Relaxed structures from a DFT study of a Si vacancy near the interface of SiO2 on the polar faces of 4H-SiC

They can include metastable forms and reference structures, such as a clean host or a free molecule. Learned potentials proposed many of the starting structures, and made any amorphous part.

A periodic cell (C91H8O63Si119, charge +2), relaxed in r2SCAN:
281
Lattice="11.0972 0 0 -0.4268 11.089 0 -0.8096 0.6209 25.9901" pbc="T T T"
C 4.065 4.621 0.51
C 3.176 7.611 0.628
C 7.968 1.026 0.738
C 4.934 1.622 0.655
C 0.978 5.287 0.728
C 6.163 6.849 0.702
C 8.282 9.014 0.702
C 10.857 0.098 0.764
C 1.892 2.367 0.764
C 10.021 3.035 0.788
C 7.039 3.874 0.778
C 9.191 6.053 0.815
C 0.19 8.276 0.809
C 5.309 9.803 0.788
C 2.324 10.546 0.763
Si 3.631 2.885 1.232
Si 2.76 5.84 1.164
Si 6.6 2.159 1.342
Si 5.743 5.115 1.285
Si 7.86 7.308 1.343
Si 4.882 8.07 1.327
Si 1.904 8.805 1.341
Si 7.04 10.307 1.264
Si 1.465 0.646 1.377
Si 0.612 3.564 1.379
Si 8.745 4.301 1.381
Si -0.218 6.572 1.431
Si 9.989 9.486 1.373
Si 4.038 11.028 1.36
Si 9.641 1.348 1.491
C 2.758 5.829 3.133
C 6.6 2.134 3.239
C 3.624 2.883 3.173
C 5.735 5.095 3.198
C 7.883 7.304 3.237
C 4.885 8.056 3.223
C 1.914 8.791 3.242
C 7.04 10.295 3.197
C 1.475 0.653 3.269
C 9.609 1.371 3.335
C 0.628 3.594 3.268
C 8.744 4.34 3.262
C -0.212 6.558 3.293
C 10.007 9.508 3.267
C 4.04 11.019 3.251
Si 5.316 3.37 3.834
Si 2.348 4.114 3.821
Si 7.447 5.577 3.84
Si 4.455 6.325 3.815
Si 1.506 7.058 3.848
Si 6.599 8.556 3.828
Si 6.176 0.411 3.856
Si 3.191 1.162 3.857
Si 0.216 1.881 3.918
Si 8.305 2.615 3.88
Si 10.454 4.829 3.883
Si 9.59 7.789 3.88
Si 3.615 9.289 3.865
Si 0.627 10.011 3.88
Si 8.73 10.735 3.897
C 5.32 3.362 5.749
C 7.452 5.577 5.745
C 4.464 6.325 5.739
C 6.599 8.546 5.746
C 6.173 0.398 5.762
C 3.191 1.155 5.775
C 0.205 1.885 5.803
C 8.302 2.614 5.77
C 2.352 4.119 5.752
C 10.452 4.836 5.771
C 1.504 7.062 5.758
C 9.594 7.792 5.776
C 3.621 9.282 5.784
C 0.631 10.014 5.79
C 8.723 10.737 5.795
Si 5.742 5.091 6.337
Si 7.876 7.306 6.338
Si 1.485 0.657 6.404
Si 9.582 1.381 6.384
Si 6.593 2.118 6.367
Si 3.618 2.879 6.385
Si 0.646 3.618 6.38
Si 8.74 4.34 6.357
Si 2.772 5.841 6.39
Si -0.205 6.563 6.363
Si 4.903 8.04 6.362
Si 1.917 8.782 6.398
Si 10.016 9.518 6.397
Si 7.01 10.26 6.401
Si 4.045 11.008 6.398
C 8.744 4.338 8.243
C -0.196 6.573 8.249
C 7.889 7.31 8.244
C 1.476 0.667 8.305
C 9.572 1.377 8.267
C 6.583 2.103 8.259
C 3.62 2.877 8.297
C 0.652 3.627 8.271
C 5.742 5.078 8.252
C 2.778 5.858 8.321
C 4.923 8.021 8.311
C 1.926 8.789 8.312
C 10.014 9.523 8.294
C 6.993 10.254 8.325
C 4.038 10.996 8.318
Si 7.017 3.822 8.819
Si 9.192 6.084 8.809
Si 6.213 6.778 8.822
Si 7.868 0.898 8.918
Si 4.887 1.638 8.938
Si 1.911 2.4 8.928
Si 10.048 3.091 8.851
Si 4.036 4.602 8.913
Si 1.067 5.347 8.917
Si 0.206 8.291 8.902
Si 8.297 9.036 8.896
Si 2.321 10.527 8.925
Si -0.669 11.259 8.911
Si 3.23 7.589 8.96
Si 5.281 9.734 8.961
C 10.058 3.08 10.721
C 7.008 3.823 10.67
C 9.177 6.09 10.659
C 7.839 0.883 10.832
C 1.909 2.427 10.841
C 4.066 4.653 10.819
C 1.084 5.378 10.832
C 0.197 8.29 10.8
C 8.246 9.005 10.79
C 2.298 10.546 10.82
C -0.692 11.265 10.809
C 4.879 1.64 10.876
C 3.38 7.688 10.943
C 5.192 9.583 10.938
Si 8.75 4.33 11.11
Si 1.441 0.699 11.428
Si 5.814 5.051 11.357
Si -0.252 6.564 11.414
Si 7.904 7.247 11.353
Si 9.994 9.539 11.412
Si 9.564 1.41 11.471
Si 6.597 2.148 11.468
Si 3.596 2.913 11.518
Si 0.61 3.638 11.475
Si 2.798 5.892 11.497
Si 1.865 8.855 11.462
Si 6.967 10.236 11.469
Si 3.959 11.02 11.523
C 4.557 8.384 11.629
C 8.719 4.348 12.833
C 4.827 8.122 13.134
C 5.802 5.138 13.208
C 7.829 7.272 13.223
C 1.444 0.701 13.281
C -0.324 6.55 13.306
C 1.825 8.827 13.316
C 9.974 9.57 13.276
C 6.984 10.31 13.323
C 9.553 1.463 13.45
C 6.593 2.205 13.391
C 0.54 3.646 13.422
C 2.745 5.884 13.378
C 3.982 11.016 13.418
C 3.561 2.954 13.472
Si 7.614 5.449 13.798
Si 4.51 6.353 13.835
Si 9.543 7.828 13.834
Si 8.33 2.897 13.905
Si 10.168 4.808 13.871
Si 1.374 7.098 13.924
Si 6.601 8.565 13.874
Si 0.567 10.078 13.918
Si 6.139 0.46 13.986
Si 3.124 1.184 13.991
Si 0.193 1.897 14.016
Si 5.323 3.456 13.952
Si 3.486 9.278 14.03
Si 8.689 10.791 13.95
Si 2.212 4.22 14.071
C 8.682 4.437 15.161
H 1.208 7.182 15.366
O 4.832 6.301 15.452
O 9.405 7.918 15.453
O 6.869 8.555 15.51
O 6.036 0.446 15.587
O 2.923 1.056 15.613
O 5.514 3.755 15.554
O 3.377 8.937 15.622
O 0.636 10.244 15.557
O 8.652 10.499 15.567
O 0.401 1.692 15.667
O 1.94 4.524 15.67
Si 8.359 8.986 16.117
H 8.65 4.488 16.246
Si 1.495 0.581 16.258
Si 5.189 5.059 16.476
Si 2.372 5.196 17.102
O 2.404 6.813 17.061
Si 3.085 8.285 17.119
Si 6.214 0.733 17.163
H 10.394 1.817 17.156
O 7.428 1.783 17.314
O 3.88 4.686 17.334
O 6.27 5.406 17.613
O 8.643 8.925 17.671
O 1.614 0.467 17.849
O 4.859 1.407 17.751
O 4.541 8.179 17.788
O 6.097 10.376 17.837
O 9.982 1.52 17.977
O 2.116 9.193 18.033
O 1.507 4.642 18.339
Si 8.573 2.159 18.401
O 8.698 3.784 18.496
O 8.931 6.482 18.69
Si 5.566 9.073 18.658
Si 8.353 7.976 18.951
Si 1.471 10.37 18.955
Si 4.553 2.237 19.12
O 6.742 8.06 19.104
O 2.998 2.656 19.225
Si 5.876 5.075 19.208
O 5.511 3.505 19.27
Si 8.688 5.078 19.48
O 0.063 10.012 19.639
Si 1.887 3.738 19.654
H 4.801 5.929 19.7
O 8.118 1.466 19.789
O 4.817 9.616 19.959
O 7.206 5.241 20.113
O 0.532 3.023 20.176
O 9.046 8.599 20.249
O 2.489 10.729 20.178
O 4.952 1.23 20.31
O 9.784 4.867 20.637
Si 4.044 10.824 20.68
Si 10.086 9.697 20.81
O 2.448 4.665 20.885
Si 8.662 1.173 21.282
Si -0.515 3.61 21.287
O 9.245 10.991 21.292
O 9.533 2.474 21.718
O 1.058 6.71 21.752
O -0.242 9.028 22.069
O 7.357 0.939 22.23
Si 1.654 5.26 22.179
O 4.518 10.697 22.222
O 0.41 4.229 22.487
Si 0.193 7.644 22.755
Si 5.629 11.527 23.081
O 9.972 6.792 23.204
O 2.53 5.519 23.517
O 5.235 1.567 23.862
O 1.138 7.925 24.049
O 8.84 4.453 24.107
O 4.097 3.691 24.227
O 9.779 2.022 24.317
O 5.088 5.973 24.321
O 3.942 8.166 24.271
O 6.688 8.227 24.285
O 2.408 10.11 24.343
O 8.713 10.365 24.334
O 6.16 10.632 24.307
O 0.006 11.215 24.338
O 2.621 1.575 24.374
Si 9.601 5.87 24.471
Si 3.679 5.169 24.605
Si 4.073 2.197 24.756
Si 5.328 7.498 24.818
Si 2.447 8.551 24.762
Si 7.322 9.656 24.831
Si 1.506 11.306 24.904
Si 9.64 11.613 24.883
Si 8.809 3.11 25.044
O 7.461 2.122 25.332
O -0.083 5.65 25.29
O 8.566 6.761 25.36
H 1.002 2.997 25.659
H 6.259 4.482 25.673
H -0.636 8.851 25.703
H 4.466 10.435 25.685

A periodic cell (C91H8O63Si119, charge +2), relaxed in r2SCAN:
281
Lattice="11.0972 0 0 -0.4268 11.089 0 -0.8096 0.6209 25.9901" pbc="T T T"
C 4.052 4.628 0.507
C 4.925 1.626 0.65
C 3.162 7.619 0.63
C 7.95 1.035 0.742
C 0.961 5.295 0.728
C 6.148 6.857 0.706
C 8.266 9.022 0.706
C 10.842 0.106 0.767
C 1.877 2.375 0.763
C 10.002 3.045 0.79
C 7.021 3.883 0.785
C 9.173 6.061 0.817
C 0.173 8.284 0.807
C 5.294 9.809 0.788
C 2.309 10.554 0.76
Si 3.619 2.891 1.228
Si 2.744 5.846 1.161
Si 6.584 2.168 1.349
Si 5.727 5.124 1.291
Si 7.842 7.316 1.349
Si 4.867 8.078 1.329
Si 1.887 8.812 1.336
Si 7.023 10.315 1.267
Si 1.451 0.654 1.375
Si 0.594 3.572 1.377
Si 8.727 4.311 1.387
Si -0.237 6.579 1.431
Si 9.972 9.494 1.373
Si 4.024 11.037 1.358
Si 9.624 1.358 1.493
C 2.737 5.835 3.131
C 6.581 2.145 3.247
C 3.61 2.89 3.173
C 5.716 5.106 3.203
C 7.86 7.314 3.244
C 4.864 8.065 3.225
C 1.892 8.798 3.236
C 7.019 10.303 3.201
C 4.024 11.028 3.249
C 1.459 0.661 3.267
C 9.589 1.38 3.336
C 0.606 3.601 3.267
C 8.721 4.351 3.269
C -0.237 6.565 3.293
C 9.986 9.514 3.266
Si 5.299 3.383 3.845
Si 2.328 4.116 3.814
Si 4.435 6.333 3.817
Si 1.481 7.063 3.84
Si 6.575 8.565 3.836
Si 6.159 0.422 3.862
Si 3.176 1.17 3.857
Si 0.198 1.886 3.916
Si 8.286 2.626 3.888
Si 10.431 4.835 3.885
Si 7.424 5.589 3.854
Si 9.565 7.798 3.885
Si 3.593 9.301 3.858
Si 0.605 10.02 3.871
Si 8.71 10.744 3.896
C 2.328 4.112 5.743
C 4.435 6.335 5.741
C 6.158 0.412 5.769
C 3.179 1.162 5.778
C 0.188 1.885 5.801
C 8.285 2.625 5.779
C 5.303 3.383 5.764
C 10.427 4.839 5.774
C 7.427 5.593 5.76
C 1.472 7.064 5.751
C 9.562 7.801 5.781
C 6.565 8.558 5.759
C 3.589 9.298 5.771
C 0.604 10.023 5.78
C 8.704 10.746 5.79
Si 1.472 0.662 6.4
Si 9.564 1.387 6.385
Si 6.576 2.136 6.382
Si 3.605 2.885 6.388
Si 0.622 3.616 6.375
Si 8.713 4.353 6.371
Si 5.72 5.117 6.373
Si 2.74 5.834 6.36
Si -0.242 6.568 6.362
Si 7.842 7.322 6.371
Si 4.855 8.057 6.36
Si 1.886 8.789 6.364
Si 9.991 9.526 6.393
Si 6.995 10.271 6.405
Si 4.035 11.015 6.4
C -0.244 6.573 8.25
C 1.475 0.662 8.302
C 9.562 1.38 8.269
C 6.571 2.13 8.277
C 3.61 2.88 8.3
C 0.626 3.613 8.264
C 8.714 4.354 8.26
C 5.715 5.138 8.289
C 2.725 5.822 8.294
C 7.83 7.338 8.269
C 4.831 8.051 8.306
C 1.87 8.795 8.286
C 9.995 9.535 8.287
C 6.991 10.266 8.32
C 4.043 10.998 8.33
Si 6.979 3.865 8.85
Si 9.131 6.108 8.83
Si 3.12 7.548 8.836
Si 7.858 0.914 8.922
Si 4.882 1.643 8.95
Si 1.903 2.396 8.924
Si 10.02 3.096 8.854
Si 4.025 4.604 8.917
Si 1.009 5.329 8.9
Si 6.13 6.875 8.932
Si 0.158 8.29 8.889
Si 8.293 9.049 8.912
Si 2.328 10.519 8.911
Si -0.671 11.263 8.91
Si 5.304 9.733 8.965
C 10.036 3.088 10.72
C 6.959 3.89 10.706
C 9.12 6.12 10.687
C 7.857 0.919 10.84
C 1.915 2.401 10.835
C 4.028 4.651 10.824
C 1.012 5.336 10.814
C 0.173 8.271 10.781
C 8.315 9.055 10.817
C 2.357 10.47 10.798
C -0.657 11.271 10.809
C 4.889 1.615 10.883
C 6.038 7.028 10.906
C 5.311 9.549 10.946
Si 8.718 4.35 11.124
Si 1.484 0.663 11.418
Si 5.753 5.149 11.427
Si 2.702 5.816 11.448
Si -0.291 6.552 11.418
Si 7.908 7.336 11.436
Si 1.851 8.772 11.39
Si 10.03 9.552 11.419
Si 9.588 1.419 11.473
Si 6.598 2.18 11.478
Si 3.601 2.892 11.52
Si 0.593 3.599 11.47
Si 7.068 10.277 11.487
Si 4.04 10.943 11.523
C 5.34 8.184 11.619
C 8.757 4.337 12.847
C 5.005 8.07 13.138
C 1.923 8.773 13.243
C 1.507 0.676 13.266
C 5.844 5.078 13.272
C 2.809 5.899 13.326
C -0.267 6.532 13.315
C 7.936 7.271 13.308
C 10.049 9.556 13.286
C 9.604 1.454 13.447
C 6.635 2.185 13.407
C 0.583 3.627 13.414
C 7.057 10.292 13.352
C 4.045 10.988 13.411
C 3.601 2.932 13.472
Si 7.663 5.433 13.828
Si 4.606 6.319 13.849
Si 8.374 2.881 13.914
Si 10.213 4.788 13.878
Si 1.439 7.081 13.902
Si 9.63 7.817 13.889
Si 3.615 9.22 13.944
Si 0.658 10.049 13.884
Si 6.194 0.441 13.995
Si 3.184 1.154 13.983
Si 0.25 1.871 14.006
Si 5.366 3.424 13.987
Si 2.263 4.205 14.044
Si 6.737 8.546 13.968
Si 8.769 10.786 13.969
C 8.738 4.41 15.176
H 1.285 7.193 15.344
O 4.841 6.255 15.48
O 9.544 7.948 15.51
O 3.454 8.861 15.541
O 0.745 10.198 15.523
O 6.067 0.431 15.596
O 2.983 1.037 15.606
O 5.531 3.693 15.599
O 1.998 4.543 15.635
O 6.992 8.569 15.597
O 8.757 10.516 15.59
O 0.454 1.647 15.653
Si 1.559 0.544 16.24
Si 8.492 9.01 16.172
H 8.717 4.452 16.262
Si 5.211 5.01 16.499
Si 2.405 5.185 17.092
O 2.454 6.801 17.056
Si 3.147 8.27 17.064
Si 6.25 0.742 17.167
H 10.438 1.791 17.163
O 7.465 1.792 17.302
O 3.898 4.652 17.359
O 6.292 5.372 17.63
O 4.599 8.191 17.745
O 8.755 8.957 17.73
O 1.638 0.435 17.834
O 4.896 1.417 17.756
O 6.147 10.394 17.853
O 10.015 1.51 17.983
O 2.175 9.188 17.972
O 1.517 4.621 18.31
Si 8.607 2.156 18.397
O 8.734 3.779 18.499
Si 5.613 9.074 18.64
O 8.967 6.477 18.69
Si 1.507 10.329 18.928
Si 8.405 7.973 18.969
Si 4.571 2.23 19.131
O 6.793 8.062 19.075
O 3.013 2.644 19.228
Si 5.9 5.065 19.228
O 5.522 3.498 19.315
Si 8.718 5.074 19.482
Si 1.898 3.73 19.639
O 0.101 9.957 19.62
H 4.834 5.934 19.713
O 8.137 1.462 19.781
O 4.854 9.59 19.946
O 7.238 5.237 20.119
O 0.544 3.014 20.165
O 2.519 10.684 20.156
O 4.962 1.206 20.31
O 9.077 8.566 20.292
O 9.808 4.86 20.643
Si 4.07 10.792 20.668
Si -0.974 9.682 20.807
O 2.448 4.672 20.864
Si 8.683 1.159 21.271
Si -0.497 3.596 21.284
O 9.279 10.986 21.262
O 9.55 2.46 21.715
O 1.052 6.703 21.753
O -0.207 9.038 22.081
O 7.375 0.916 22.22
Si 1.66 5.254 22.168
O 4.539 10.668 22.212
O 0.429 4.211 22.484
Si 0.197 7.639 22.759
Si 5.635 11.521 23.068
O 9.964 6.8 23.205
O 2.538 5.513 23.504
O 5.223 1.565 23.829
O 8.823 4.463 24.107
O 1.138 7.906 24.058
O 4.111 3.696 24.232
O 9.752 2.03 24.321
O 5.083 5.983 24.323
O 3.933 8.177 24.276
O 6.676 8.239 24.288
O 2.384 10.111 24.338
O 8.707 10.368 24.339
O 6.156 10.649 24.315
O -0.006 11.239 24.337
O 2.62 1.58 24.37
Si 9.585 5.88 24.47
Si 3.679 5.173 24.604
Si 4.076 2.197 24.746
Si 5.318 7.508 24.822
Si 2.437 8.555 24.765
Si 7.312 9.665 24.837
Si 1.495 11.316 24.9
Si 9.625 11.624 24.885
Si 8.786 3.121 25.045
O 7.433 2.138 25.336
O -0.102 5.654 25.291
O 8.549 6.769 25.361
H 0.988 3.007 25.657
H 6.241 4.49 25.68
H -0.657 8.857 25.701
H 4.453 10.44 25.685

A periodic cell (C91H8O63Si119), relaxed in r2SCAN:
281
Lattice="11.0972 0 0 -0.4268 11.089 0 -0.8096 0.6209 25.9901" pbc="T T T"
C 4.058 4.629 0.493
C 4.928 1.628 0.635
C 3.169 7.618 0.617
C 7.958 1.034 0.723
C 1.882 2.375 0.746
C 0.969 5.294 0.714
C 6.156 6.856 0.687
C 8.273 9.019 0.689
C 2.315 10.553 0.745
C 10.848 0.104 0.75
C 10.01 3.043 0.772
C 7.03 3.882 0.764
C 9.18 6.058 0.802
C 0.18 8.281 0.79
C 5.301 9.809 0.769
Si 3.622 2.891 1.22
Si 2.751 5.846 1.157
Si 6.593 2.167 1.334
Si 5.736 5.122 1.28
Si 7.851 7.313 1.338
Si 4.875 8.078 1.318
Si 1.893 8.811 1.329
Si 7.031 10.314 1.256
Si 4.031 11.036 1.347
Si 1.456 0.654 1.365
Si 0.602 3.571 1.37
Si 8.735 4.309 1.377
Si -0.228 6.577 1.421
Si 9.98 9.492 1.363
Si 9.63 1.357 1.482
C 3.617 2.889 3.149
C 2.747 5.835 3.113
C 1.465 0.661 3.246
C 6.592 2.142 3.222
C 0.615 3.601 3.249
C 5.726 5.103 3.182
C 7.874 7.311 3.222
C 4.876 8.064 3.202
C 1.902 8.798 3.219
C 9.997 9.514 3.245
C 7.032 10.304 3.178
C 4.032 11.028 3.228
C 9.599 1.38 3.318
C 8.733 4.348 3.251
C -0.224 6.563 3.275
Si 6.169 0.421 3.848
Si 3.182 1.17 3.843
Si 5.307 3.377 3.828
Si 2.337 4.115 3.807
Si 7.436 5.586 3.841
Si 4.446 6.333 3.807
Si 1.494 7.064 3.837
Si 6.59 8.564 3.821
Si 3.604 9.299 3.849
Si 0.207 1.887 3.909
Si 8.296 2.624 3.88
Si 10.443 4.836 3.88
Si 9.581 7.797 3.875
Si 0.615 10.02 3.866
Si 8.724 10.743 3.887
C 6.168 0.408 5.744
C 3.181 1.162 5.748
C 5.31 3.368 5.729
C 2.34 4.112 5.718
C 7.44 5.588 5.734
C 4.452 6.335 5.712
C 1.491 7.065 5.734
C 6.589 8.559 5.721
C 3.606 9.295 5.744
C 0.197 1.889 5.786
C 8.294 2.624 5.763
C 10.44 4.843 5.761
C 9.586 7.801 5.758
C 0.617 10.024 5.761
C 8.722 10.748 5.771
Si 5.726 5.099 6.341
Si 7.866 7.322 6.347
Si 1.479 0.661 6.396
Si 9.576 1.389 6.382
Si 6.583 2.129 6.372
Si 3.61 2.881 6.376
Si 0.637 3.621 6.374
Si 8.725 4.355 6.367
Si 2.76 5.83 6.362
Si -0.218 6.572 6.365
Si 4.884 8.06 6.35
Si 1.904 8.794 6.372
Si 10.009 9.525 6.393
Si 7.014 10.269 6.387
Si 4.034 11.016 6.379
C 8.727 4.356 8.247
C 5.72 5.094 8.22
C -0.213 6.579 8.245
C 7.865 7.334 8.22
C 1.478 0.664 8.288
C 9.573 1.387 8.258
C 6.58 2.118 8.258
C 3.611 2.873 8.278
C 0.64 3.622 8.255
C 2.758 5.821 8.252
C 4.886 8.054 8.261
C 1.905 8.799 8.256
C 10.011 9.531 8.282
C 7.015 10.271 8.281
C 4.031 11.011 8.278
Si 6.988 3.853 8.835
Si 9.156 6.115 8.827
Si 7.871 0.908 8.92
Si 4.881 1.639 8.938
Si 1.907 2.396 8.922
Si 10.035 3.104 8.852
Si 4.032 4.598 8.904
Si 1.053 5.343 8.906
Si 6.167 6.811 8.863
Si 3.177 7.549 8.889
Si 0.205 8.298 8.9
Si 8.296 9.041 8.906
Si 5.307 9.773 8.921
Si 2.332 10.517 8.914
Si -0.665 11.263 8.909
C 10.045 3.096 10.716
C 6.982 3.835 10.69
C 9.155 6.129 10.68
C 6.285 6.696 10.7
C 3.026 7.506 10.717
C 7.879 0.914 10.835
C 1.902 2.409 10.83
C 4.034 4.591 10.815
C 1.043 5.337 10.818
C 0.202 8.3 10.794
C 8.305 9.049 10.807
C 5.345 9.936 10.798
C 2.323 10.529 10.807
C -0.668 11.279 10.803
C 4.878 1.639 10.869
Si 8.725 4.361 11.112
Si 1.469 0.68 11.421
Si 5.748 5.087 11.415
Si -0.25 6.571 11.41
Si 7.863 7.331 11.436
Si 1.93 8.811 11.442
Si 10.022 9.553 11.412
Si 9.59 1.428 11.466
Si 6.601 2.152 11.465
Si 3.59 2.893 11.509
Si 0.6 3.621 11.466
Si 2.782 5.843 11.463
Si 7.033 10.261 11.501
Si 3.997 10.979 11.532
C 8.739 4.355 12.837
C 1.481 0.691 13.278
C 5.815 5.1 13.29
C -0.275 6.547 13.308
C 7.901 7.292 13.329
C 1.902 8.809 13.314
C 10.027 9.572 13.276
C 9.593 1.469 13.44
C 6.622 2.188 13.391
C 0.572 3.64 13.418
C 2.8 5.878 13.36
C 7.039 10.298 13.378
C 4.017 11.003 13.433
C 3.584 2.934 13.468
C 4.945 8.11 13.75
Si 7.638 5.455 13.818
Si 8.359 2.893 13.893
Si 10.2 4.807 13.862
Si 1.438 7.085 13.905
Si 9.612 7.83 13.872
Si 0.63 10.056 13.901
Si 6.173 0.443 13.989
Si 3.165 1.167 13.985
Si 0.233 1.89 14.01
Si 5.349 3.423 13.975
Si 2.257 4.217 14.049
Si 4.566 6.336 13.958
Si 8.75 10.798 13.959
Si 6.673 8.554 14.064
Si 3.565 9.243 14.111
C 8.724 4.416 15.161
H 1.282 7.139 15.353
O 9.613 7.977 15.504
O 0.66 10.233 15.545
O 6.055 0.461 15.604
O 2.954 1.053 15.615
O 5.516 3.585 15.611
O 4.749 6.091 15.59
O 8.806 10.559 15.593
O 0.434 1.678 15.672
O 2.001 4.494 15.666
O 7.087 8.602 15.683
O 3.208 9.034 15.731
Si 1.532 0.556 16.243
H 8.706 4.454 16.247
Si 8.582 9.049 16.179
Si 5.173 4.86 16.552
H 10.399 1.772 17.1
Si 2.402 5.126 17.115
O 2.453 6.742 17.128
Si 6.218 0.784 17.164
Si 3.048 8.259 17.156
O 7.451 1.815 17.324
O 3.866 4.52 17.444
O 6.269 5.236 17.675
O 8.854 8.999 17.748
O 4.887 1.503 17.763
O 4.535 8.209 17.78
O 1.234 11.492 17.842
O 6.074 10.446 17.889
O 10.018 1.55 17.962
O 2.052 9.066 18.15
O 1.487 4.569 18.331
Si 8.61 2.175 18.394
O 8.731 3.796 18.533
Si 5.581 9.088 18.628
O 8.96 6.506 18.712
Si 8.414 8.017 18.952
O 6.8 8.097 19.006
Si 1.464 10.327 18.976
Si 4.547 2.228 19.177
O 2.978 2.591 19.314
Si 5.878 5.045 19.277
O 5.465 3.5 19.488
Si 8.704 5.102 19.495
Si 1.869 3.702 19.663
H 4.837 5.965 19.725
O 0.043 10.057 19.683
O 8.159 1.467 19.781
O 4.855 9.547 19.986
O 7.229 5.254 20.147
O 0.511 3.005 20.21
O 2.5 10.671 20.196
O 4.971 1.153 20.3
O 9.032 8.603 20.314
O 9.801 4.895 20.657
Si 4.059 10.756 20.679
Si 10.075 9.715 20.847
O 2.422 4.664 20.878
Si 8.656 1.189 21.287
Si -0.527 3.622 21.305
O 9.238 11.008 21.342
O 9.502 2.503 21.737
O 1.046 6.717 21.751
O -0.238 9.046 22.098
O 7.337 0.951 22.215
Si 1.644 5.265 22.173
O 4.521 10.658 22.231
O 0.404 4.236 22.505
Si 0.186 7.648 22.76
Si 5.618 11.524 23.069
O 9.958 6.8 23.198
O 2.531 5.528 23.503
O 5.213 1.567 23.834
O 8.829 4.456 24.089
O 1.134 7.914 24.053
O 4.092 3.697 24.21
O 9.766 2.027 24.309
O 5.082 5.982 24.303
O 3.933 8.173 24.259
O 6.675 8.243 24.266
O 2.388 10.111 24.324
O 8.708 10.368 24.324
O 6.162 10.653 24.305
O -0.003 11.229 24.322
O 2.613 1.579 24.357
Si 9.587 5.874 24.461
Si 3.675 5.176 24.597
Si 4.064 2.203 24.742
Si 5.32 7.507 24.809
Si 2.44 8.556 24.758
Si 7.315 9.665 24.826
Si 1.496 11.312 24.892
Si 9.631 11.619 24.876
Si 8.796 3.117 25.034
O 7.444 2.135 25.314
O -0.097 5.657 25.275
O 8.543 6.758 25.344
H 0.991 3.008 25.64
H 6.253 4.49 25.66
H -0.649 8.856 25.684
H 4.459 10.442 25.666
